Relaxed structures: amorphous Fe62B25Co13

A learned potential made each cell by melting and quenching, and DFT then relaxed it at 0 K.

A cell of the glass, with its volume free (25 B, 13 Co and 62 Fe atoms), relaxed in r2SCAN:
100
Lattice="10.0191 0 0 0 10.0191 0 0 0 10.0191" pbc="T T T"
Fe 8.675 7.138 0.048
Fe 0.792 5.985 0.142
Fe 8.987 9.728 0.174
Fe 4.703 5.905 0.468
Co 1.583 9.939 0.459
Fe 2.483 2.24 0.616
Fe 7.526 2.467 0.718
B 0.319 8.22 0.967
Fe 9.889 1.906 1.095
Fe 2.425 7.676 1.085
Fe 6.778 8.642 1.08
Fe 8.759 4.628 1.165
B 5.129 9.876 1.279
B 3.761 3.848 1.548
B 6.683 0.788 1.612
Fe 5.99 4.131 1.551
Fe 4.776 1.898 1.713
Fe 7.073 6.399 1.709
Fe 1.064 3.892 1.78
B 1.586 1.305 2.194
Fe 4.491 7.793 2.325
Fe 3.333 0.023 2.409
Fe 0.428 6.688 2.425
Fe 8.656 8.382 2.383
Fe 2.713 5.535 2.533
B 8.554 3.036 2.568
B 5.285 5.807 2.578
Fe 0.689 9.547 2.718
Fe 8.418 0.882 2.77
Co 2.772 2.788 3.038
Co 6.562 2.373 3.14
Co 6.057 9.864 3.214
Fe 9.518 4.642 3.517
Fe 4.711 3.991 3.601
Fe 7.083 4.735 3.597
Co 0.402 2.174 3.73
Fe 6.248 7.495 3.795
Fe 2.405 7.928 3.842
B 2.1 0.972 3.89
B 4.267 6.199 3.867
B 1.461 4.144 3.96
Fe 8.502 6.762 4.085
B 4.419 9.111 4.062
B 0.119 8.108 4.16
Fe 4.533 1.495 4.309
B 7.058 1.056 4.59
Fe 8.338 2.877 4.723
Fe 8.234 9.145 4.743
B 8.938 0.981 4.853
Fe 0.875 6.188 4.869
Fe 2.966 5.099 5.103
Fe 0.72 9.893 5.21
Fe 2.314 2.63 5.445
Fe 4.269 7.538 5.446
Fe 3.067 9.825 5.457
B 4.239 3.342 5.56
Fe 5.399 5.395 5.59
Fe 6.267 3.129 5.735
Fe 5.788 9.582 5.704
Fe 0.331 4.112 5.79
Fe 8.154 5.216 5.802
Fe 6.78 7.352 6.085
Fe 9.5 7.658 6.206
Fe 9.817 1.935 6.427
Co 2.069 7.527 6.497
Fe 7.473 1.04 6.623
B 1.787 1.301 6.831
Fe 4.273 1.466 6.781
B 3.66 6.1 6.823
B 7.888 8.896 6.77
B 1.183 2.989 7.341
B 6.577 4.651 7.272
Fe 2.046 4.863 7.43
Fe 9.561 9.864 7.428
Co 4.37 8.788 7.538
Fe 4.5 4.252 7.554
Fe 8.496 3.703 7.667
Co 2.144 9.683 7.749
B 5.663 0.385 7.797
Co 0.105 6.05 7.767
Fe 7.783 6.358 7.953
Fe 5.351 6.527 8.02
Fe 6.245 2.499 8.189
B 8.855 8.156 8.22
Fe 2.913 2.638 8.302
Fe 6.839 8.719 8.492
Fe 2.946 6.803 8.672
Fe 0.858 1.38 8.805
Co 8.529 1.62 8.8
Fe 0.81 8.157 8.895
B 9.021 5.141 9.229
Co 0.521 3.695 9.251
B 2.864 8.779 9.339
Fe 3.914 0.623 9.399
Fe 6.841 4.826 9.438
Co 6.289 0.631 9.712
B 6.504 6.99 9.728
Co 4.737 3.241 9.808
Fe 2.744 4.681 9.884
Fe 4.732 8.326 9.928

A cell of the glass, with its volume free (25 B, 13 Co and 62 Fe atoms), relaxed in r2SCAN:
100
Lattice="10.0411 0 0 0 10.0411 0 0 0 10.0411" pbc="T T T"
B 5.217 3.946 0.068
Fe 3.096 9.144 0.132
Fe 8.467 8.945 0.209
Fe 7.147 5.457 0.268
Co 3.212 4.752 0.525
Fe 7.056 3.267 1.241
Fe 0.828 8.208 1.185
Co 9.205 4.845 1.322
B 0.584 1.855 1.357
Fe 1.362 5.942 1.532
Fe 3.637 7.022 1.542
Fe 6.312 7.512 1.504
B 6.895 9.638 1.456
Fe 2.457 1.013 1.578
Fe 8.761 0.894 1.726
Fe 5.857 1.316 1.738
Fe 4.135 3.012 1.741
B 8.27 6.724 1.671
Fe 5.28 5.15 1.768
B 9.326 2.91 2.054
Fe 1.457 3.596 2.104
B 2.487 8.964 2.111
Fe 4.618 9.182 2.282
Fe 8.401 8.717 2.581
B 4.116 1.147 2.704
B 7.144 0.347 2.996
Fe 7.327 5.156 3.001
Fe 9.737 6.712 3.183
Fe 3.269 4.968 3.267
Fe 0.571 9.331 3.274
Co 7.754 2.421 3.415
B 7.459 7.136 3.407
Fe 0.602 1.665 3.505
B 1.2 5.364 3.493
Fe 2.417 7.429 3.489
Fe 5.141 6.683 3.585
Fe 9.378 4.175 3.708
Co 2.82 0.038 3.885
Fe 3.277 2.473 3.937
Fe 5.624 3.732 3.998
Fe 5.508 1.028 4.142
B 4.171 8.633 4.302
Fe 6.349 8.773 4.312
Fe 8.304 0.317 4.663
Fe 1.41 3.744 4.715
B 0.749 7.84 4.664
Fe 8.752 8.03 4.977
B 7.147 2.003 5.271
Fe 7.003 6.305 5.346
Fe 1.871 6.04 5.422
Fe 9.617 2.402 5.604
Co 7.545 3.896 5.649
Fe 2.035 1.518 5.733
Fe 3.527 4.108 5.744
Co 0.427 9.9 5.671
Fe 9.549 5.332 5.8
Fe 4.747 7.335 5.762
Fe 2.517 8.346 5.824
B 6.422 0.546 5.893
Fe 4.321 9.979 6.107
Fe 5.338 2.467 6.319
B 0.383 7.855 6.316
Co 5.545 4.872 6.62
Fe 6.834 8.754 6.755
Fe 8.038 1.228 7.139
Fe 1.439 3.955 7.165
Fe 3.463 6.076 7.223
Fe 8.607 7.182 7.2
B 6.044 6.79 7.311
Co 3.276 1.829 7.585
Fe 9.071 3.427 7.676
Co 1.05 6.708 7.743
Fe 7.482 5.337 7.849
Co 2.112 9.446 7.824
Fe 5.794 0.74 7.9
Fe 0.668 1.474 7.857
B 9.606 5.408 7.95
Fe 9.63 9.11 7.889
Fe 4.492 8.224 8.015
Co 4.091 3.827 8.287
B 3.957 0.128 8.496
B 7.552 9.682 8.537
Fe 6.609 3.252 8.574
B 2.556 5.04 8.667
B 8.989 0.701 9.01
Fe 6.862 7.621 9.05
Fe 5.056 5.865 9.136
B 1.125 8.283 9.204
B 2.562 0.879 9.284
B 8.767 4.614 9.363
Co 2.703 6.953 9.433
Fe 0.807 4.802 9.532
Fe 4.594 1.865 9.723
Fe 9.508 6.814 9.707
Co 7.264 1.275 9.815
Fe 1.963 2.771 9.753
Fe 9.387 2.641 9.925
Fe 5.681 9.523 9.877
Fe 0.697 0.278 10.015
B 4.76 7.744 10.037

A cell of the glass, with its volume free (25 B, 13 Co and 62 Fe atoms), relaxed in r2SCAN:
100
Lattice="10.0254 0 0 0 10.0254 0 0 0 10.0254" pbc="T T T"
Fe 8.545 3.137 0.189
B 4.589 1.315 0.274
Fe 1.375 7.08 0.542
Fe 0.106 1.144 0.575
Fe 5.966 9.72 0.561
B 2.847 3.499 0.688
Co 4.845 3.888 0.846
B 7.968 9.061 0.804
Co 2.64 1.508 0.894
Fe 0.038 5.032 0.916
Co 6.348 7.466 1.242
Fe 8.708 7.064 1.291
Fe 3.892 7.731 1.266
B 3.981 9.997 1.268
B 6.822 3.045 1.596
Fe 2.902 5.384 1.583
Fe 7.813 1.147 1.696
Fe 7.16 5.066 1.734
B 5.077 5.785 1.736
Fe 9.834 9.092 2.009
Fe 5.218 1.754 2.119
Co 1.313 3.461 2.057
Co 2.24 9.176 2.179
Fe 9.017 3.257 2.631
B 3.319 0.814 2.667
B 9.017 5.457 2.66
Fe 7.468 9.021 2.82
Fe 0.986 1.18 2.885
Fe 0.85 6.812 2.884
B 4.06 6.102 3.14
Fe 3.256 2.783 3.2
Fe 4.953 9.41 3.165
B 6.505 0.743 3.299
Fe 5.101 4.318 3.373
Fe 5.886 6.843 3.477
Fe 6.944 2.67 3.723
Fe 8.558 7.144 3.763
Co 8.821 0.839 3.92
Fe 3.041 7.678 3.85
Fe 2.396 5.158 3.972
Co 7.566 4.968 4.189
Fe 0.776 9.046 4.303
Fe 9.986 4.931 4.409
Fe 2.944 0.256 4.544
Fe 1.313 2.991 4.568
B 6.846 8.285 4.581
Fe 4.924 1.862 4.786
B 3.783 3.862 5.114
Fe 6.649 0.213 5.238
Fe 8.719 2.885 5.23
Fe 4.325 5.958 5.347
Co 4.973 8.447 5.348
Fe 0.732 7.051 5.456
Co 0.57 1.008 5.579
B 8.822 6.299 5.576
Fe 8.6 8.712 5.615
Fe 5.998 4.005 5.799
B 6.943 2.162 5.927
Fe 6.781 6.722 5.877
Fe 2.92 2.242 6.236
Fe 2.781 7.98 6.22
B 2.118 0.068 6.395
Fe 2.003 4.903 6.378
B 0.02 5.422 6.546
Fe 4.132 0.094 6.766
Fe 8.524 0.871 6.771
Fe 8.074 4.788 6.761
Fe 0.328 3.072 6.9
Fe 0.524 9.035 7.104
Fe 4.138 4.34 7.298
Fe 5.587 1.859 7.412
B 3.24 6.244 7.354
Fe 5.084 7.249 7.448
Fe 8.845 7.005 7.537
Fe 6.342 9.441 7.626
B 2.163 3.418 7.845
B 8.554 9.087 7.795
Fe 7.846 2.823 7.863
B 6.767 6.071 7.86
B 2.469 9.181 7.87
Fe 1.203 6.929 8.024
Fe 1.672 1.209 8.141
B 9.865 0.26 8.545
Co 6.062 4.16 8.539
Fe 0.047 4.768 8.511
B 9.599 1.987 8.631
Fe 3.736 2.59 8.939
Co 3.259 7.596 8.896
Fe 7.244 7.831 9.096
Fe 4.009 9.889 9.089
Fe 2.709 5.079 9.196
Fe 7.938 0.565 9.259
B 5.178 8.189 9.415
Fe 7.862 5.381 9.459
B 9.625 6.546 9.476
Co 1.157 3.075 9.598
Fe 5.145 6.017 9.631
Fe 9.54 8.57 9.571
Co 6.27 2.165 9.819
Fe 1.687 9.369 9.837

A cell of the glass, with its volume free (25 B, 13 Co and 62 Fe atoms), relaxed in r2SCAN:
100
Lattice="10.0178 0 0 0 10.0178 0 0 0 10.0178" pbc="T T T"
Fe 9.384 2.773 0.008
Fe 5.81 6.336 0.048
Co 0.682 5.166 0.129
Fe 8.606 6.844 0.219
Fe 2.256 9.238 0.246
Fe 9.401 9.213 0.346
Co 2.815 6.673 0.355
B 2.725 4.697 0.711
B 6.927 7.907 0.762
Fe 6.385 9.893 0.847
Co 0.697 0.992 1.117
Fe 1.523 3.113 1.114
Co 5.622 4.194 1.115
Fe 8.181 1.176 1.291
B 4.239 9.48 1.396
Fe 0.61 7.195 1.694
Fe 2.979 1.105 1.855
Fe 5.4 1.91 2.003
Fe 7.15 6.022 1.994
B 9.607 2.489 2.136
Fe 9.498 4.652 2.135
Fe 5.475 7.916 2.149
B 0.976 9.253 2.104
Fe 7.54 3.256 2.219
Fe 4.174 5.901 2.21
Fe 8.251 8.581 2.345
Co 1.841 5.221 2.441
Fe 2.823 8.214 2.435
Fe 3.537 3.441 2.469
Fe 9.62 0.521 3.144
B 8.996 6.637 3.125
Fe 4.608 0.047 3.362
Fe 7.195 0.951 3.524
Fe 1.197 2.648 3.499
B 6.445 9.089 3.459
Fe 5.484 4.159 3.646
B 5.765 6.232 3.56
Fe 1.938 0.251 3.801
Co 0.558 8.138 3.887
B 3.24 1.815 3.951
Co 7.706 4.911 3.996
Fe 7.267 7.415 4.131
B 6.939 2.879 4.324
Fe 2.465 6.511 4.333
Fe 0.302 5.353 4.394
B 4.308 5.668 4.355
Fe 4.596 7.838 4.474
Fe 9.023 2.838 4.617
B 2.588 8.564 4.627
Fe 2.822 3.974 4.674
Co 5.064 2.032 4.83
B 0.446 1.178 4.896
B 9.088 7.086 4.864
Fe 8.754 9.408 5.093
Fe 6.174 9.554 5.431
Co 3.785 0.036 5.658
Fe 5.918 6.272 5.688
Fe 2.132 1.887 5.964
B 1.904 5.464 5.978
Fe 1.265 9.57 6.032
Fe 7.126 1.598 6.083
Fe 6.412 3.917 6.119
Co 8.441 5.392 6.065
Fe 4.088 5.065 6.35
Fe 0.503 7.166 6.321
Fe 0.422 3.953 6.471
Fe 2.906 7.601 6.526
Fe 7.813 7.684 6.527
Fe 9.4 1.214 6.56
B 2.529 3.834 6.789
B 7.668 9.752 6.985
Fe 4.33 2.435 7.181
Fe 5.207 8.204 7.205
Fe 8.145 3.492 7.714
B 6.361 2.446 7.809
B 1.565 8.703 7.831
Fe 9.443 8.917 7.767
Fe 3.173 0.104 7.948
Fe 6.861 5.99 7.942
Fe 5.753 0.458 7.961
B 9.9 2.449 8.025
Fe 1.862 5.526 8.057
Fe 9.303 5.964 8.106
B 3.591 4.206 8.234
Fe 4.26 6.34 8.269
Fe 0.82 0.677 8.595
Fe 1.806 3.012 8.594
B 0.025 4.124 8.569
Co 5.596 4.157 8.571
B 2.934 7.902 8.635
Fe 8.138 1 8.654
Fe 7.212 8.516 8.803
Fe 0.813 7.48 9.216
Fe 4.757 8.465 9.671
B 2.374 1.402 9.842
Co 4.403 0.815 9.86
Co 6.601 2.336 9.855
Fe 7.835 4.601 9.938
B 4.161 5.065 9.873
Fe 3.826 2.99 10.001
